Relaxed surfaces of Si (Fd-3m)

Miller indices refer to the conventional cell with roughly a = 14.7 Å. A slab's termination, or an adsorbate's site, needn't be the most stable one. Unless it was free, the lattice is the bulk crystal's, which may come from another functional.

A (511) slab (Si136), relaxed in r2SCAN:
136
Lattice="10.383 0 0 -5.1915 26.9759 0 0 0 25.8579" pbc="T T F"
Si -0.59 5.679 6.914
Si 5.783 5.678 6.915
Si 0.52 0.22 7.003
Si 4.672 0.22 7
Si 1.457 2.236 7.453
Si 3.733 2.235 7.453
Si 0.459 7.572 7.556
Si 4.734 7.571 7.555
Si -2.595 26.459 7.671
Si 7.788 6.253 8.002
Si -0.566 9.499 8.113
Si 5.758 9.496 8.116
Si 0.62 4.218 8.334
Si 4.571 4.217 8.334
Si 2.596 7.424 8.354
Si 7.788 8.55 8.702
Si 2.595 25.728 8.836
Si 2.596 5.234 9.133
Si 0.585 26.799 9.065
Si 4.606 26.798 9.066
Si -2.592 22.439 9.282
Si 2.594 23.598 9.257
Si -0.597 21.432 9.379
Si 5.794 21.435 9.389
Si -2.596 24.788 9.356
Si -0.581 15.803 9.913
Si 5.77 15.804 9.914
Si 7.788 5.037 10.038
Si 0.625 10.21 10.001
Si 4.566 10.211 10.002
Si 2.596 8.917 10.135
Si -0.664 3.713 10.239
Si 5.856 3.713 10.239
Si 1.506 12.327 10.21
Si 3.685 12.326 10.215
Si 0.493 17.686 10.327
Si 4.696 17.687 10.325
Si 0.639 23.111 10.364
Si 4.55 23.112 10.364
Si -4.656 25.167 10.385
Si -0.536 25.167 10.386
Si 6.591 1.502 10.518
Si 8.983 1.502 10.518
Si -2.596 16.341 10.931
Si -0.583 19.664 10.888
Si 5.777 19.663 10.89
Si 7.788 8.683 11.085
Si 0.631 14.232 11.163
Si 4.559 14.232 11.165
Si 2.595 17.452 11.195
Si 2.596 5.351 11.488
Si -2.594 18.642 11.536
Si 7.787 6.491 11.869
Si -0.662 9.727 11.918
Si 5.854 9.727 11.918
Si 2.594 15.26 11.965
Si 2.596 7.651 12.13
Si 0.55 4.392 12.165
Si 4.642 4.393 12.165
Si 1.407 22.514 12.52
Si 3.784 22.513 12.521
Si -4.65 25.837 12.648
Si -0.542 25.837 12.648
Si 5.883 0.869 12.683
Si 9.691 0.869 12.683
Si 0.669 20.3 12.813
Si 4.523 20.3 12.813
Si -2.596 15.012 12.884
Si -0.669 13.67 13.044
Si 5.86 13.67 13.045
Si 2.596 18.958 12.974
Si -0.692 6.125 13.175
Si 5.884 6.125 13.175
Si 0.542 8.133 13.21
Si 4.65 8.133 13.21
Si -1.407 11.456 13.338
Si 6.599 11.456 13.337
Si 0.55 2.601 13.693
Si 4.642 2.601 13.693
Si -2.596 26.319 13.728
Si -2.594 18.71 13.893
Si 0.662 24.242 13.94
Si 4.529 24.242 13.94
Si 7.787 0.503 13.989
Si 2.594 15.328 14.322
Si 2.596 1.643 14.37
Si -2.595 16.518 14.663
Si -0.631 19.738 14.695
Si 5.824 19.737 14.693
Si 2.595 25.287 14.773
Si 2.596 17.629 14.927
Si 0.583 14.306 14.97
Si 4.606 14.307 14.968
Si 6.591 5.491 15.34
Si 8.984 5.491 15.34
Si 0.536 8.802 15.472
Si 4.656 8.803 15.473
Si -0.639 10.859 15.493
Si 5.833 10.858 15.493
Si -0.493 16.283 15.53
Si 5.687 16.283 15.533
Si 5.856 3.28 15.619
Si 9.719 3.281 15.619
Si -3.685 21.643 15.643
Si -1.506 21.642 15.648
Si -2.596 25.052 15.723
Si 7.787 1.957 15.82
Si 0.581 18.166 15.945
Si 4.613 18.166 15.944
Si -4.566 23.758 15.856
Si -0.625 23.759 15.857
Si 2.596 9.182 16.502
Si 0.597 12.538 16.479
Si 4.589 12.535 16.469
Si 7.789 10.371 16.601
Si 2.592 11.53 16.576
Si 2.595 1.76 16.725
Si -0.585 7.171 16.793
Si 5.777 7.171 16.792
Si 7.788 8.242 17.022
Si 2.595 25.419 17.156
Si 0.62 2.777 17.524
Si 4.571 2.776 17.523
Si -2.596 26.546 17.504
Si 0.566 24.471 17.744
Si 4.625 24.473 17.742
Si 7.787 0.74 17.856
Si 2.595 7.511 18.187
Si -4.734 26.398 18.303
Si -0.459 26.397 18.302
Si 1.458 4.759 18.404
Si 3.734 4.758 18.405
Si 5.782 1.315 18.943
Si 9.791 1.316 18.943
Si 0.519 6.774 18.857
Si 4.671 6.774 18.854

A (511) slab (Si136), relaxed in r2SCAN:
136
Lattice="10.383 0 0 -5.1915 26.9759 0 0 0 25.8579" pbc="T T F"
Si -0.577 5.662 6.786
Si 4.726 0.146 6.917
Si 0.501 0.178 6.935
Si 4.456 7.764 7.001
Si 3.708 2.153 7.449
Si 1.478 2.193 7.517
Si 5.717 5.96 7.486
Si 0.338 7.599 7.584
Si -2.584 26.506 7.671
Si -0.581 9.685 7.865
Si 7.948 6.254 8.083
Si 0.603 4.217 8.292
Si 2.54 7.416 8.285
Si 5.716 9.089 8.314
Si 4.521 4.13 8.374
Si 7.939 8.55 8.714
Si -2.593 22.517 8.789
Si 2.606 23.314 8.898
Si 2.604 25.561 8.905
Si 4.599 26.751 9.047
Si 2.578 5.222 9.097
Si 0.606 26.747 9.053
Si -2.584 24.82 9.351
Si -0.621 15.794 9.823
Si 4.546 17.92 9.757
Si -0.822 21.623 9.824
Si 0.587 10.17 9.887
Si 6.048 21.615 9.86
Si 4.527 10.207 10.011
Si 3.689 12.367 9.978
Si 7.792 4.998 10.08
Si 2.571 8.904 10.093
Si -0.648 3.689 10.217
Si 1.507 12.274 10.22
Si 5.849 3.683 10.257
Si 5.664 16.08 10.344
Si 0.49 17.661 10.322
Si 0.777 23.194 10.382
Si 4.444 23.196 10.371
Si -4.648 25.178 10.409
Si -0.524 25.173 10.42
Si 6.598 1.459 10.508
Si 8.989 1.468 10.5
Si 5.761 19.572 10.922
Si -2.537 16.355 11.029
Si -0.612 19.617 10.96
Si 7.786 8.666 11.079
Si 0.618 14.229 11.096
Si 4.549 14.182 11.13
Si 2.664 17.493 11.057
Si 2.592 5.34 11.458
Si -2.609 18.624 11.66
Si 2.595 15.276 11.842
Si 7.779 6.477 11.882
Si -0.641 9.717 11.865
Si 5.835 9.709 11.905
Si 0.547 4.388 12.148
Si 2.588 7.637 12.09
Si 4.632 4.386 12.169
Si 3.78 22.531 12.544
Si 1.408 22.533 12.564
Si 5.88 0.874 12.685
Si 9.704 0.876 12.674
Si -0.548 25.844 12.68
Si -4.625 25.853 12.667
Si 0.665 20.303 12.848
Si 4.529 20.308 12.823
Si 2.601 18.956 12.892
Si -0.665 13.667 13.01
Si 5.854 13.661 13.035
Si -2.601 15.014 12.966
Si -0.689 6.12 13.173
Si 5.871 6.118 13.183
Si 0.548 8.125 13.178
Si 4.625 8.117 13.191
Si -1.408 11.437 13.294
Si 6.603 11.438 13.314
Si 0.56 2.608 13.689
Si 4.644 2.606 13.71
Si -2.588 26.332 13.768
Si 7.796 0.516 13.976
Si -2.595 18.694 14.016
Si 0.641 24.252 13.993
Si 4.548 24.261 13.953
Si 2.609 15.345 14.198
Si 2.6 1.654 14.4
Si 5.834 19.787 14.728
Si -2.664 16.477 14.801
Si 2.537 17.615 14.829
Si -0.618 19.741 14.762
Si 2.597 25.303 14.779
Si 0.612 14.352 14.897
Si 4.622 14.397 14.936
Si 8.977 5.534 15.35
Si 6.585 5.525 15.357
Si 0.524 8.796 15.438
Si 4.648 8.791 15.449
Si -0.777 10.775 15.476
Si 5.939 10.773 15.487
Si -0.49 16.309 15.536
Si 4.719 17.89 15.514
Si 5.839 3.305 15.641
Si 9.726 3.311 15.601
Si -1.507 21.695 15.638
Si 7.782 1.996 15.778
Si -4.527 23.763 15.847
Si -2.571 25.066 15.765
Si -3.689 21.603 15.88
Si 0.822 12.347 16.034
Si 4.335 12.354 15.998
Si 0.621 18.175 16.035
Si -0.587 23.799 15.971
Si 5.837 16.049 16.101
Si 2.584 9.15 16.507
Si 2.613 1.772 16.761
Si -0.606 7.223 16.805
Si 5.784 7.218 16.811
Si 7.779 8.409 16.953
Si 7.777 10.655 16.96
Si 2.593 11.452 17.069
Si 2.444 25.419 17.144
Si 0.671 2.864 17.484
Si 4.667 24.881 17.544
Si 4.588 2.777 17.566
Si -2.54 26.553 17.573
Si 7.627 0.74 17.774
Si 0.581 24.285 17.993
Si 2.584 7.464 18.186
Si 3.714 4.801 18.341
Si -0.338 26.37 18.274
Si 9.858 1.034 18.372
Si 1.484 4.84 18.409
Si 0.465 6.847 18.941
Si 4.691 6.816 18.923
Si -4.456 26.206 18.857
Si 5.768 1.332 19.072

A (211) slab (Si136), relaxed in r2SCAN:
136
Lattice="10.383 0 0 0 25.4331 0 0 0 26.3445" pbc="T T F"
Si 5.9 10.636 7.341
Si 9.674 10.636 7.341
Si 0.389 8.654 7.395
Si 4.803 8.654 7.395
Si 5.821 6.64 7.486
Si 9.753 6.64 7.486
Si 2.596 8.636 8.021
Si 0.469 20.062 8.019
Si 4.723 20.062 8.019
Si 2.596 15.207 8.137
Si 7.787 9.756 8.427
Si 7.787 7.358 8.485
Si 2.596 19.262 8.538
Si 7.787 15.852 8.602
Si 0.881 13.945 8.848
Si 4.31 13.945 8.848
Si 1.497 3.291 8.951
Si 3.695 3.291 8.951
Si 0.622 5.439 9.038
Si 4.569 5.439 9.038
Si 0.55 11.653 9.063
Si 4.642 11.653 9.063
Si 1.472 21.747 9.219
Si 3.72 21.747 9.219
Si 2.596 6.698 9.324
Si 2.596 10.54 9.396
Si 7.787 17.958 9.353
Si 2.596 17.119 9.548
Si 5.928 15.231 9.914
Si 9.647 15.231 9.914
Si 5.794 19.014 9.917
Si 9.781 19.014 9.917
Si 5.753 25.221 10.021
Si 9.822 25.221 10.021
Si 0.642 1.736 10.453
Si 4.55 1.736 10.453
Si 7.787 6.537 10.734
Si 7.787 10.374 10.714
Si 0.538 17.076 10.662
Si 4.654 17.076 10.662
Si 0.62 23.316 10.735
Si 4.572 23.316 10.735
Si 5.775 5.364 11.09
Si 9.799 5.364 11.09
Si 5.854 11.661 11.126
Si 9.721 11.661 11.126
Si 7.787 25.377 11.156
Si 2.596 0.978 11.526
Si 2.596 7.437 11.544
Si 2.596 9.78 11.617
Si 6.601 13.832 11.692
Si 8.974 13.832 11.692
Si 2.596 24.096 11.745
Si 5.766 3.152 11.933
Si 9.808 3.152 11.933
Si 6.594 20.075 11.88
Si 8.981 20.075 11.88
Si 7.787 8.466 12.125
Si 7.787 2.009 12.341
Si 5.859 22.248 12.389
Si 9.716 22.248 12.389
Si 0.675 6.648 12.625
Si 4.516 6.648 12.625
Si 0.633 10.491 12.718
Si 4.559 10.491 12.718
Si 7.787 23.558 12.664
Si 0.562 16.906 13.014
Si 4.629 16.906 13.014
Si 5.754 8.527 13.33
Si 9.821 8.527 13.33
Si 5.824 14.942 13.627
Si 9.75 14.942 13.627
Si 2.596 1.875 13.68
Si 5.867 18.785 13.72
Si 9.708 18.785 13.72
Si 0.667 3.185 13.956
Si 4.524 3.185 13.956
Si 2.596 23.424 14.004
Si 2.596 16.967 14.219
Si 0.575 22.281 14.411
Si 4.617 22.281 14.411
Si 1.402 5.358 14.465
Si 3.789 5.358 14.465
Si 7.787 1.337 14.6
Si 1.409 11.601 14.653
Si 3.782 11.601 14.653
Si 7.787 15.654 14.728
Si 7.787 17.996 14.801
Si 7.787 24.455 14.818
Si 2.596 0.056 15.189
Si 0.662 13.772 15.218
Si 4.529 13.772 15.218
Si 0.584 20.069 15.254
Si 4.608 20.069 15.254
Si 5.811 2.117 15.61
Si 9.763 2.117 15.61
Si 2.596 15.059 15.631
Si 2.596 18.896 15.611
Si 5.729 8.357 15.682
Si 9.845 8.357 15.682
Si 5.833 23.697 15.891
Si 9.741 23.697 15.891
Si 0.562 0.212 16.323
Si 4.63 0.212 16.323
Si 0.602 6.419 16.428
Si 4.589 6.419 16.428
Si 0.736 10.202 16.431
Si 4.455 10.202 16.431
Si 7.787 8.315 16.796
Si 7.787 14.893 16.949
Si 2.596 7.475 16.992
Si 7.787 18.735 17.021
Si 6.663 3.686 17.125
Si 8.911 3.686 17.125
Si 5.741 13.78 17.281
Si 9.833 13.78 17.281
Si 5.814 19.994 17.306
Si 9.761 19.994 17.306
Si 6.688 22.143 17.394
Si 8.886 22.143 17.394
Si 6.073 11.488 17.496
Si 9.502 11.488 17.496
Si 2.596 9.582 17.743
Si 7.787 6.171 17.806
Si 2.596 15.677 17.917
Si 2.596 18.075 17.859
Si 7.787 10.226 18.207
Si 5.66 5.371 18.325
Si 9.914 5.371 18.325
Si 7.787 16.797 18.324
Si 5.58 16.779 18.949
Si 9.994 16.779 18.949
Si 0.63 18.793 18.858
Si 4.562 18.793 18.858
Si 0.709 14.797 19.003
Si 4.483 14.797 19.003

A (531) slab (Si170), relaxed in r2SCAN:
170
Lattice="17.9839 0 0 -2.9973 17.7324 0 0 0 27.299" pbc="T T F"
Si 5.618 3.226 6.509
Si 8.937 12.893 6.977
Si 2.771 0.116 7.426
Si 4.791 1.32 7.585
Si 8.037 10.867 7.63
Si 3.759 3.869 7.725
Si 4.701 16.106 7.793
Si 9.455 9.104 7.85
Si 8.945 5.013 8.001
Si 11.503 9.973 8.102
Si 2.364 2.192 8.337
Si 10.621 12.058 8.31
Si 7.029 3.757 8.379
Si 5.936 10.649 8.386
Si 6.879 16.051 8.439
Si 11.343 0.027 8.53
Si 6.45 0.1 8.815
Si 7.822 13.932 8.835
Si 10.528 3.837 8.981
Si 9.056 7.124 8.997
Si 4.307 14.319 9.072
Si 13.031 15.073 9.317
Si 3.739 5.434 9.465
Si 5.933 12.698 9.524
Si 7.788 1.834 9.598
Si 3.584 7.739 9.624
Si 14.509 7.776 9.559
Si 10.139 1.671 9.683
Si -0.049 17.146 9.736
Si 12.461 8.844 9.915
Si 6.021 5.165 10.025
Si 14.208 5.648 9.998
Si 5.571 8.958 9.971
Si 11.434 13.477 10.002
Si 11.953 16.868 10.04
Si 16.852 2.735 10.134
Si 12.002 5.071 10.208
Si 0.473 13.474 10.199
Si -0.996 15.092 10.166
Si 1.194 2.687 10.321
Si 7.125 7.227 10.338
Si 9.65 16.85 10.263
Si 10.925 7.128 10.421
Si 0.104 9.535 10.466
Si 9.376 14.522 10.52
Si 2.163 16.814 10.483
Si 2.532 14.495 10.563
Si 14.8 15.141 10.865
Si 16.192 8.354 11.038
Si 16.104 0.796 11.183
Si 2.35 4.546 11.159
Si 1.947 8.31 11.191
Si 15.754 4.452 11.257
Si 1.88 0.707 11.417
Si 0.074 11.619 11.518
Si 5.508 12.365 11.839
Si 7.104 2.005 11.852
Si 12.717 10.088 11.904
Si 12.372 12.413 11.888
Si 10.857 1.874 11.96
Si 14.916 17.244 11.987
Si 6.018 4.061 12.087
Si 16.867 6.346 12.12
Si 5.24 10.034 12.051
Si 1.221 6.306 12.232
Si 12 3.927 12.257
Si 12.462 0.195 12.368
Si 3.452 13.409 12.444
Si 5.55 0.316 12.451
Si 14.967 9.742 12.524
Si 14.426 13.452 12.453
Si 7.827 7.345 12.618
Si 10.192 7.296 12.671
Si 3.815 3.669 12.78
Si 3.046 9.66 12.755
Si -1.915 11.798 12.801
Si 9.009 14.139 12.824
Si 14.538 1.229 12.921
Si 14.247 3.567 12.891
Si 3.49 1.344 13.023
Si 1.925 11.693 12.983
Si 8.945 2.004 13.338
Si 7.102 12.928 13.488
Si 11.333 9.139 13.601
Si 10.848 12.885 13.617
Si 7.136 5.354 13.682
Si 6.651 9.1 13.698
Si 10.882 5.311 13.811
Si 9.039 16.235 13.961
Si 16.059 6.546 14.316
Si 14.494 16.895 14.276
Si 3.736 14.672 14.408
Si 3.446 17.01 14.378
Si 8.975 4.1 14.475
Si 1.915 6.441 14.498
Si 14.938 8.579 14.544
Si 14.169 14.57 14.519
Si 7.792 10.943 14.628
Si 10.157 10.894 14.681
Si 15.432 0.19 14.848
Si 3.557 4.787 14.846
Si 3.017 8.497 14.775
Si 8.519 0.312 14.931
Si 14.532 4.83 14.855
Si 5.984 14.312 15.042
Si -1.221 11.933 15.067
Si 12.744 8.205 15.248
Si 1.117 11.893 15.179
Si 11.966 14.178 15.212
Si 3.068 0.995 15.312
Si 7.127 16.365 15.339
Si 5.612 5.826 15.411
Si 5.267 8.151 15.395
Si 10.88 16.234 15.447
Si 12.475 5.874 15.46
Si -0.074 6.62 15.781
Si -1.88 17.532 15.882
Si 2.23 13.787 16.042
Si 16.036 9.929 16.108
Si 15.634 13.693 16.14
Si 1.88 17.443 16.116
Si 1.792 9.885 16.261
Si 3.184 3.098 16.434
Si 15.452 3.744 16.736
Si 15.821 1.425 16.816
Si 8.608 3.717 16.779
Si -0.104 8.704 16.833
Si 7.059 11.111 16.878
Si 8.334 1.389 17.036
Si 10.859 11.012 16.961
Si -1.194 15.552 16.978
Si 0.996 3.147 17.133
Si -0.473 4.765 17.1
Si 5.982 13.168 17.091
Si 1.132 15.504 17.165
Si 6.031 1.371 17.259
Si 6.55 4.762 17.297
Si 12.413 9.281 17.328
Si 3.776 12.591 17.301
Si 11.963 13.074 17.274
Si 5.523 9.395 17.384
Si 0.049 1.093 17.563
Si 7.845 16.568 17.616
Si 3.474 10.463 17.74
Si 14.4 10.5 17.675
Si 10.196 16.405 17.701
Si 12.051 5.541 17.775
Si 14.245 12.805 17.834
Si 4.953 3.166 17.983
Si 13.677 3.92 18.227
Si 8.928 11.115 18.302
Si 7.456 14.402 18.318
Si 14.532 0.406 18.484
Si 10.162 4.307 18.464
Si 9.638 0.48 18.769
Si 11.104 2.188 18.86
Si 12.048 7.59 18.913
Si 10.955 14.483 18.92
Si 7.363 6.181 18.989
Si -2.364 16.047 18.962
Si 6.48 8.266 19.197
Si 9.039 13.226 19.298
Si 8.529 9.135 19.449
Si 13.282 2.133 19.506
Si 14.225 14.37 19.574
Si 9.947 7.372 19.669
Si 13.193 16.919 19.714
Si 0.227 0.391 19.873
Si 9.047 5.346 20.322
Si 12.366 15.013 20.79

A (531) slab (Si170), relaxed in r2SCAN:
170
Lattice="17.9839 0 0 -2.9973 17.7324 0 0 0 27.299" pbc="T T F"
Si 5.636 3.222 6.515
Si 8.93 12.898 6.986
Si 2.772 0.132 7.433
Si 4.79 1.323 7.583
Si 8.039 10.868 7.637
Si 3.779 3.873 7.724
Si 9.458 9.104 7.848
Si 4.693 16.1 7.775
Si 8.959 5.018 7.978
Si 11.508 9.981 8.082
Si 2.351 2.214 8.314
Si 10.616 12.059 8.311
Si 7.048 3.766 8.387
Si 5.933 10.652 8.384
Si 6.864 16.05 8.449
Si 11.325 0.021 8.553
Si 6.452 0.096 8.807
Si 7.817 13.936 8.843
Si 10.525 3.846 8.985
Si 9.055 7.122 8.989
Si 4.296 14.313 9.062
Si 13.024 15.078 9.337
Si 3.761 5.432 9.477
Si 5.925 12.701 9.523
Si 7.789 1.832 9.595
Si 10.137 1.679 9.689
Si 3.594 7.73 9.678
Si 14.48 7.769 9.676
Si -0.053 17.14 9.732
Si 12.441 8.865 9.918
Si 6.037 5.163 10.03
Si 14.21 5.615 9.95
Si 5.575 8.96 9.972
Si 11.432 13.475 10.008
Si 11.951 16.877 10.048
Si -1.005 15.09 10.144
Si 16.861 2.73 10.16
Si 12.005 5.077 10.21
Si 1.201 2.687 10.315
Si 7.13 7.231 10.338
Si 0.106 9.569 10.347
Si 0.465 13.483 10.257
Si 9.649 16.854 10.27
Si 10.925 7.133 10.416
Si 9.376 14.526 10.523
Si 2.162 16.812 10.475
Si 2.533 14.495 10.563
Si 14.803 15.138 10.871
Si 16.226 8.383 11.049
Si 16.11 0.795 11.203
Si 15.749 4.461 11.246
Si 2.351 4.555 11.16
Si 1.908 8.324 11.174
Si 1.881 0.706 11.407
Si 0.071 11.592 11.52
Si 5.504 12.364 11.841
Si 7.106 2.002 11.85
Si 12.719 10.093 11.914
Si 12.372 12.416 11.896
Si 10.858 1.88 11.965
Si 14.923 17.243 11.993
Si 6.022 4.057 12.087
Si 16.861 6.351 12.112
Si 5.234 10.035 12.05
Si 1.213 6.314 12.224
Si 12.004 3.93 12.257
Si 12.462 0.201 12.373
Si 5.548 0.314 12.442
Si 3.449 13.407 12.446
Si 14.969 9.743 12.536
Si 14.431 13.447 12.458
Si 7.83 7.347 12.617
Si 10.195 7.296 12.668
Si 3.038 9.655 12.74
Si 3.817 3.673 12.778
Si -1.91 11.794 12.812
Si 9.007 14.141 12.826
Si 14.54 1.233 12.93
Si 14.252 3.571 12.888
Si 3.487 1.346 13.015
Si 1.922 11.689 12.986
Si 8.945 2.002 13.339
Si 7.099 12.928 13.488
Si 11.335 9.139 13.606
Si 10.844 12.885 13.62
Si 7.14 5.354 13.679
Si 6.649 9.1 13.693
Si 10.885 5.311 13.811
Si 9.039 16.237 13.96
Si 16.062 6.55 14.314
Si 14.497 16.893 14.284
Si 3.732 14.668 14.411
Si 3.444 17.006 14.369
Si 8.977 4.098 14.473
Si 1.91 6.445 14.487
Si 14.167 14.566 14.521
Si 14.946 8.584 14.559
Si 7.789 10.943 14.631
Si 10.154 10.892 14.682
Si 3.553 4.792 14.841
Si 3.015 8.496 14.763
Si 15.433 0.192 14.857
Si 8.519 0.305 14.926
Si 14.535 4.832 14.853
Si 5.98 14.309 15.042
Si -1.213 11.925 15.076
Si 12.75 8.204 15.249
Si 1.123 11.888 15.187
Si 11.962 14.182 15.212
Si 3.061 0.996 15.306
Si 7.126 16.359 15.334
Si 5.612 5.823 15.403
Si 5.265 8.146 15.385
Si 10.878 16.237 15.449
Si 12.48 5.875 15.458
Si -0.071 6.647 15.779
Si -1.881 17.533 15.892
Si 16.076 9.915 16.126
Si 15.633 13.684 16.139
Si 2.235 13.778 16.053
Si 1.874 17.444 16.096
Si 1.757 9.856 16.25
Si 3.181 3.101 16.428
Si 15.451 3.744 16.736
Si 15.822 1.427 16.824
Si 8.608 3.713 16.776
Si 7.059 11.106 16.883
Si 8.335 1.385 17.029
Si -0.465 4.756 17.042
Si -0.106 8.67 16.952
Si 10.854 11.008 16.961
Si -1.201 15.552 16.984
Si 5.979 13.162 17.089
Si 1.123 15.509 17.139
Si 1.005 3.149 17.155
Si 6.032 1.362 17.251
Si 6.552 4.764 17.291
Si 12.409 9.279 17.327
Si 3.773 12.624 17.349
Si 11.947 13.076 17.269
Si 5.543 9.374 17.381
Si 0.053 1.099 17.567
Si 3.504 10.47 17.623
Si 14.39 10.509 17.621
Si 7.847 16.56 17.61
Si 10.195 16.407 17.704
Si 12.058 5.538 17.776
Si 14.223 12.807 17.822
Si 4.959 3.161 17.962
Si 13.688 3.926 18.237
Si 8.929 11.117 18.31
Si 7.459 14.393 18.314
Si 14.529 0.411 18.493
Si 10.167 4.303 18.456
Si 9.656 0.486 18.746
Si 11.12 2.189 18.85
Si 12.051 7.587 18.915
Si 10.935 14.473 18.912
Si 7.368 6.18 18.988
Si -2.351 16.025 18.985
Si 6.476 8.258 19.217
Si 9.025 13.221 19.321
Si 13.291 2.139 19.524
Si 8.526 9.135 19.451
Si 14.205 14.366 19.575
Si 9.945 7.371 19.662
Si 13.193 16.916 19.716
Si 0.225 0.375 19.866
Si 9.054 5.341 20.313
Si 12.348 15.017 20.784

A (511) slab (Si136), relaxed in r2SCAN:
136
Lattice="10.383 0 0 -5.1915 26.9759 0 0 0 25.8778" pbc="T T F"
Si 2.596 25.742 6.788
Si -2.596 24.797 7.686
Si -0.581 21.445 7.788
Si 5.773 21.445 7.788
Si 2.596 23.847 8.044
Si -2.596 22.509 8.089
Si 0.942 26.559 8.157
Si 4.25 26.559 8.157
Si 2.596 8.574 8.453
Si -0.573 15.886 8.464
Si 5.765 15.886 8.464
Si 1.468 12.415 8.579
Si 3.724 12.415 8.579
Si -0.515 3.68 8.666
Si 5.706 3.68 8.666
Si 0.488 17.77 8.901
Si 4.704 17.77 8.901
Si 0.586 23.098 8.977
Si 4.606 23.098 8.977
Si -4.503 25.1 9.043
Si -0.688 25.1 9.043
Si 1.131 10.24 9.094
Si 4.06 10.24 9.094
Si 7.787 4.489 9.181
Si 6.601 1.581 9.277
Si 8.973 1.581 9.277
Si -0.586 19.762 9.427
Si 5.777 19.762 9.427
Si -2.596 16.391 9.471
Si 0.606 14.273 9.681
Si 4.586 14.273 9.681
Si 2.596 17.491 9.729
Si 7.787 8.684 9.944
Si -2.596 18.706 10.067
Si 7.787 6.444 10.462
Si 2.596 15.278 10.455
Si 2.596 5.31 10.622
Si -0.63 9.735 10.59
Si 5.822 9.735 10.59
Si 2.596 7.636 10.686
Si 0.5 4.331 10.765
Si 4.692 4.331 10.765
Si 1.406 22.521 11.128
Si 3.785 22.521 11.128
Si -4.618 25.811 11.302
Si -0.574 25.811 11.302
Si 5.87 0.831 11.387
Si 9.705 0.831 11.387
Si -2.596 15.043 11.419
Si 0.645 20.314 11.398
Si 4.546 20.314 11.398
Si 2.596 18.985 11.536
Si -0.668 13.708 11.592
Si 5.859 13.708 11.592
Si -0.68 6.112 11.772
Si 5.871 6.112 11.772
Si 0.57 8.108 11.825
Si 4.621 8.108 11.825
Si -1.405 11.497 11.945
Si 6.597 11.497 11.945
Si 0.551 2.584 12.365
Si 4.641 2.584 12.365
Si -2.596 18.733 12.435
Si -2.596 26.313 12.405
Si 0.643 24.208 12.584
Si 4.549 24.208 12.584
Si 7.787 0.453 12.664
Si 2.596 15.352 12.822
Si 2.596 1.633 13.056
Si -2.596 16.532 13.214
Si -0.643 19.752 13.294
Si 5.834 19.752 13.294
Si 2.596 25.227 13.443
Si 0.551 14.401 13.513
Si 4.641 14.401 13.513
Si 2.596 17.648 13.473
Si 6.597 5.488 13.933
Si 8.978 5.488 13.933
Si 0.57 8.877 14.053
Si 4.621 8.877 14.053
Si -0.68 10.873 14.106
Si 5.871 10.873 14.106
Si 5.859 3.277 14.286
Si 9.715 3.277 14.286
Si -2.596 24.976 14.342
Si 7.787 1.942 14.459
Si -0.678 16.154 14.491
Si 5.87 16.154 14.491
Si -4.546 23.647 14.48
Si -0.645 23.647 14.48
Si 0.574 18.15 14.575
Si 4.618 18.15 14.575
Si -3.785 21.44 14.75
Si -1.406 21.44 14.75
Si 0.5 12.654 15.113
Si 4.692 12.654 15.113
Si 2.596 9.349 15.192
Si -0.63 7.25 15.288
Si 5.822 7.25 15.288
Si 2.596 11.674 15.256
Si 2.596 1.707 15.423
Si 7.787 10.541 15.416
Si 2.596 25.255 15.811
Si 7.787 8.3 15.934
Si -2.596 26.469 16.149
Si 0.606 2.712 16.196
Si 4.586 2.712 16.196
Si 7.787 0.594 16.407
Si 0.586 24.198 16.451
Si 4.606 24.198 16.451
Si -1.41 15.404 16.601
Si 6.601 15.404 16.601
Si 7.787 12.496 16.697
Si 1.131 6.745 16.783
Si 4.06 6.745 16.783
Si 0.688 18.861 16.834
Si 4.503 18.861 16.834
Si -0.586 20.862 16.901
Si 5.777 20.862 16.901
Si -4.704 26.19 16.977
Si -0.488 26.19 16.977
Si -0.515 13.305 17.212
Si 5.706 13.305 17.212
Si 1.468 4.57 17.298
Si 3.724 4.57 17.298
Si 5.765 1.099 17.414
Si 9.81 1.099 17.414
Si 2.596 8.411 17.425
Si -0.942 17.401 17.721
Si 6.133 17.401 17.721
Si -2.596 20.114 17.834
Si 2.596 21.451 17.789
Si 0.581 22.515 18.09
Si 4.61 22.515 18.09
Si 2.596 19.163 18.191
Si -2.596 18.219 19.089
